Relaxed structures: Pm-3m PrHg(110) on Fm-3m RbF(100)

3 cells of PrHg(110) on 4 of RbF(100), with [1-10] along [001]; the film is strained by +3.3% and −2.6% in the plane and +0.6% along its normal. The learned potential PET-MAD placed the film on the substrate, for up to three pairs of terminations. DFT then relaxed up to 6 Å on each side of the interface, with the rest of the substrate held and the rest of the film rigid, and the same atoms of each slab alone.

The interface (28 F, 15 Hg, 15 Pr and 28 Rb atoms), relaxed in r2SCAN+rVV10:
86
Lattice="3.9514 3.9514 0 -7.9028 7.9028 0 0 0 44.8" pbc="T T F"
Rb 0 0.001 6.741
Rb -3.951 3.952 6.741
Rb 0 3.952 6.741
Rb -3.951 7.904 6.741
F 1.975 1.975 6.794
F -1.976 5.926 6.794
F 1.975 5.926 6.794
F -1.976 9.878 6.794
F 0.001 0.005 9.516
Rb -1.966 1.984 9.546
Rb 1.985 1.984 9.546
F -3.951 3.956 9.516
F 0.001 3.956 9.516
Rb -5.917 5.936 9.546
Rb -1.966 5.936 9.546
F -3.951 7.907 9.516
Rb 0 0 12.341
F -1.976 1.976 12.341
F 1.976 1.976 12.341
Rb -3.951 3.951 12.341
Rb 0 3.951 12.341
F -5.927 5.927 12.341
F -1.976 5.927 12.341
Rb -3.951 7.903 12.341
F 0 0 15.135
Rb -1.976 1.976 15.135
Rb 1.976 1.976 15.135
F -3.951 3.951 15.135
F 0 3.951 15.135
Rb -5.927 5.927 15.135
Rb -1.976 5.927 15.135
F -3.951 7.903 15.135
Rb 0 0 17.929
F -1.976 1.976 17.929
F 1.976 1.976 17.929
Rb -3.951 3.951 17.929
Rb 0 3.951 17.929
F -5.927 5.927 17.929
F -1.976 5.927 17.929
Rb -3.951 7.903 17.929
Rb -1.937 5.942 20.592
F -3.924 3.98 20.656
Rb 1.885 1.892 20.797
Rb -1.94 2.023 20.768
F 0.094 3.95 20.765
Rb -5.874 5.96 20.754
F -3.943 7.99 20.812
F -4.033 11.756 20.873
F -1.833 5.984 23.123
Rb -3.891 4.08 23.455
Rb 0.125 4.321 23.85
Rb -3.502 7.89 23.818
Rb -4.251 11.267 23.833
F -5.477 6.101 24.34
F 1.183 1.55 24.359
F -1.92 2.726 24.544
Pr 0.778 1.132 26.749
Pr -2.119 3.415 26.847
Pr -4.862 6.062 26.777
Hg -1.504 6.711 26.91
Hg 1.358 4.216 27.131
Hg -4.018 9.476 27.084
Hg -0.699 2.198 29.502
Hg -3.4 4.859 29.459
Hg -6.004 7.506 29.452
Pr 2.61 2.889 29.712
Pr -0.109 5.506 29.657
Pr -2.711 8.09 29.657
Pr 0.581 0.887 32.286
Pr -2.053 3.521 32.286
Hg 1.24 4.18 32.286
Pr -4.687 6.155 32.286
Hg -1.394 6.814 32.286
Hg -4.029 9.448 32.286
Pr 2.562 2.861 35.045
Pr -0.072 5.495 35.045
Pr -2.706 8.13 35.045
Hg -0.729 2.21 35.167
Hg -3.364 4.844 35.167
Hg -5.998 7.479 35.167
Hg 1.242 4.181 37.802
Hg -1.392 6.816 37.802
Hg -4.026 9.45 37.802
Pr 0.583 0.886 37.878
Pr -2.051 3.52 37.878
Pr -4.685 6.154 37.878

The strained slab of Pm-3m PrHg(110) alone (15 Hg and 15 Pr atoms), relaxed in r2SCAN+rVV10:
30
Lattice="3.9514 3.9514 0 -7.9028 7.9028 0 0 0 25.6" pbc="T T F"
Pr 0.601 0.906 7.502
Pr -2.034 3.54 7.502
Hg 1.26 4.199 7.475
Pr -4.668 6.175 7.502
Hg -1.375 6.833 7.475
Hg -4.009 9.468 7.475
Hg -0.712 2.228 10.069
Pr 2.579 2.884 10.141
Hg -3.346 4.862 10.069
Pr -0.055 5.518 10.141
Hg -5.981 7.497 10.069
Pr -2.689 8.153 10.141
Pr 0.597 0.905 12.798
Pr -2.037 3.539 12.798
Hg 1.256 4.197 12.798
Pr -4.671 6.173 12.798
Hg -1.378 6.832 12.798
Hg -4.013 9.466 12.798
Pr 2.578 2.879 15.557
Pr -0.056 5.513 15.557
Pr -2.69 8.148 15.557
Hg -0.713 2.228 15.679
Hg -3.347 4.862 15.679
Hg -5.982 7.496 15.679
Hg 1.258 4.199 18.314
Hg -1.376 6.834 18.314
Hg -4.01 9.468 18.314
Pr 0.6 0.903 18.39
Pr -2.035 3.538 18.39
Pr -4.669 6.172 18.39
